Relaxed surfaces of AgInZnSe3 (C2221)

Miller indices refer to the conventional cell with roughly a = 17.7 Å, b = 6.0 Å, c = 5.9 Å. A slab's termination, or an adsorbate's site, needn't be the most stable one. Unless it was free, the lattice is the bulk crystal's, which may come from another functional.

A (310) slab (6 Ag, 6 In, 18 Se and 6 Zn atoms), relaxed in r2SCAN:
36
Lattice="5.9138 0 0 0 12.6181 0 0 0 25.1175" pbc="T T F"
Se 1.43 7.193 6.71
Se 1.421 11.758 7.174
Se 1.545 3.044 7.457
Ag 0.501 9.369 7.695
In 0.382 5.291 7.926
Zn 0.318 1.047 8.078
Ag 2.499 7.311 9.073
Se 4.317 9.339 9.316
In 2.867 11.505 9.273
Se 4.285 1.116 9.456
Zn 2.966 3.195 9.461
Se 4.357 5.247 9.612
Ag 0.063 1.09 11.486
Se 1.461 3.314 11.458
Se 1.392 7.242 11.501
In 5.809 9.399 11.459
Se 1.455 11.485 11.488
Zn 5.821 5.256 11.637
Zn 2.864 7.362 13.481
Se 4.412 1.133 13.629
Se 4.349 5.376 13.616
Ag 3.02 11.529 13.632
In 2.852 3.219 13.658
Se 4.417 9.304 13.659
Se 1.4 7.371 15.506
Zn 0.009 9.423 15.657
Se 1.328 11.502 15.661
In 5.824 1.113 15.845
Se 1.36 3.279 15.802
Ag 5.456 5.307 16.045
Zn 3.275 11.571 17.04
In 3.339 7.327 17.191
Ag 3.458 3.249 17.422
Se 4.502 9.574 17.66
Se 4.378 0.86 17.943
Se 4.387 5.425 18.407

A (310) slab (6 Ag, 6 In, 18 Se and 6 Zn atoms), relaxed in r2SCAN:
36
Lattice="5.9138 0 0 0 12.6181 0 0 0 25.1651" pbc="T T F"
Se 4.076 1.218 6.887
Se 4.672 5.071 7.244
Se 4.483 9.547 7.264
Zn 3.3 3.28 7.912
Ag 3.435 7.21 7.87
In 3.261 11.696 7.942
Ag 5.644 1.175 8.964
Zn 5.794 5.258 9.349
Se 1.406 3.235 9.416
In 5.887 9.34 9.449
Se 1.258 11.641 9.525
Se 1.436 7.222 9.558
Se 4.418 1.117 11.41
Se 4.35 5.368 11.423
In 2.873 3.22 11.579
Zn 2.902 7.372 11.563
Se 4.399 9.365 11.604
Ag 2.929 11.557 11.611
In 5.83 1.02 13.586
Ag 5.886 5.3 13.555
Se 1.442 7.492 13.562
Zn 5.859 9.486 13.603
Se 1.393 11.49 13.742
Se 1.461 3.122 13.755
Se 4.215 5.217 15.64
Se 4.393 9.636 15.608
Se 4.363 1.004 15.749
In 2.93 7.518 15.716
Zn 2.837 11.599 15.816
Ag 2.687 3.064 16.201
In 0.304 5.162 17.223
Zn 0.343 0.96 17.253
Ag 0.478 9.647 17.295
Se 1.526 7.311 17.901
Se 1.716 11.786 17.922
Se 1.119 3.022 18.278

A (011) slab (10 Ag, 10 In, 30 Se and 10 Zn atoms), relaxed in r2SCAN:
60
Lattice="8.4046 0 0 0 17.7736 0 0 0 22.8862" pbc="T T F"
Se 4.27 8.932 6.59
Se 8.401 3.335 6.736
Se 0.013 8.751 7.227
Se 4.138 14.588 7.206
Se 4.228 3.124 7.259
Se 0.018 14.67 7.29
In 6.219 9.969 7.743
Zn 1.993 4.12 7.759
Zn 6.436 4.166 7.787
Ag 2.274 9.99 7.763
Ag 6.23 15.881 7.877
In 2.124 15.892 7.955
Ag 4.201 7.753 8.897
Ag 8.349 2.052 8.973
Se 6.28 12.007 9.312
Zn 4.191 13.365 9.31
Zn 8.386 13.37 9.334
Se 1.987 0.245 9.369
Se 6.388 0.191 9.381
In 4.221 1.619 9.377
Se 2.211 5.894 9.381
Se 6.24 5.934 9.423
In 0.048 7.329 9.389
Se 2.087 12.015 9.378
Se 8.396 3.187 11.392
Zn 6.283 4.536 11.443
Zn 2.081 4.551 11.443
Se 4.157 8.857 11.356
In 2.081 10.438 11.443
Ag 6.283 10.438 11.443
Se 4.219 14.711 11.428
Ag 2.081 16.304 11.443
In 6.283 16.338 11.443
Se 4.169 3.187 11.495
Se 0.004 8.857 11.53
Se 8.347 14.711 11.458
Se 2.174 0.245 13.517
Se 6.178 0.191 13.505
In 8.344 1.619 13.509
Se 1.95 5.894 13.505
Se 6.326 5.934 13.463
In 4.114 7.329 13.497
Se 2.074 12.015 13.508
Se 6.286 12.007 13.574
Zn 4.18 13.37 13.553
Zn 8.375 13.365 13.576
Ag 4.217 2.052 13.913
Ag 8.364 7.753 13.989
In 2.037 15.892 14.931
Ag 6.336 15.881 15.009
Zn 2.168 4.12 15.128
Zn 6.13 4.166 15.099
Ag 1.887 9.99 15.124
In 6.346 9.969 15.143
Se 8.337 3.124 15.627
Se 4.143 14.67 15.596
Se 4.148 8.751 15.659
Se 0.023 14.588 15.68
Se 4.165 3.335 16.15
Se 8.296 8.932 16.296

A (201) slab (6 Ag, 6 In, 18 Se and 6 Zn atoms), relaxed in r2SCAN with the first 14 atoms held:
36
Lattice="5.9719 0 0 2.9859 10.6747 0 0 0 28.741" pbc="T T F"
Se 7.482 8.355 11.694
Ag 5.972 6.257 12.123
Se 1.483 4.095 12.461
Ag 5.972 1.934 12.798
Se 4.496 10.51 13.227
Zn 2.986 8.594 13.679
Se 4.462 6.672 14.224
In 2.986 4.546 14.536
Se 4.489 2.457 14.922
In 2.986 0.369 15.308
Se 7.448 8.917 15.62
Zn 5.972 6.995 16.166
Se 1.51 5.079 16.618
Ag 5.972 2.981 17.047
Se 7.912 7.501 7.15
Ag 6.088 8.92 7.946
Se 1.456 3.22 8.252
Ag 6.47 5.693 8.284
Zn 6.262 1.528 9.369
Se 4.41 10.026 9.389
In 2.876 7.858 9.504
Se 4.473 5.826 9.972
In 2.925 3.767 10.293
Se 4.338 1.578 10.75
Zn 5.974 10.224 11.285
Se 1.496 0.787 17.388
Ag 2.684 9.531 17.913
Se 4.431 7.393 18.066
Zn 3.017 5.395 18.585
Se 4.345 3.425 19.057
In 2.859 1.273 19.6
In 6.382 7.814 19.657
Se 7.517 9.999 20.231
Zn 6.348 3.677 20.363
Se 1.614 5.763 20.585
Se 1.201 1.776 21.425

A (100) slab (4 Ag, 4 In, 12 Se and 4 Zn atoms), relaxed in r2SCAN:
24
Lattice="5.9138 0 0 0 5.9719 0 0 0 32.1271" pbc="T T F"
Se 4.221 1.508 8.438
Se 1.693 4.464 8.438
Zn 0 0 8.48
Ag 0 2.986 9.832
In 2.957 0 10.166
Se 1.424 1.527 11.61
Se 4.489 4.445 11.61
In 0 0 13.163
Ag 2.957 2.986 13.193
Se 4.459 1.478 14.739
Se 1.455 4.494 14.739
Zn 2.957 0 16.051
Zn 0 2.986 16.077
Se 1.502 1.508 17.388
Se 4.412 4.464 17.388
Ag 0 0 18.934
In 2.957 2.986 18.964
Se 4.381 1.459 20.517
Se 1.533 4.513 20.517
In 0 2.986 21.961
Ag 2.957 0 22.295
Zn 2.957 2.986 23.647
Se 1.264 1.478 23.689
Se 4.65 4.494 23.689
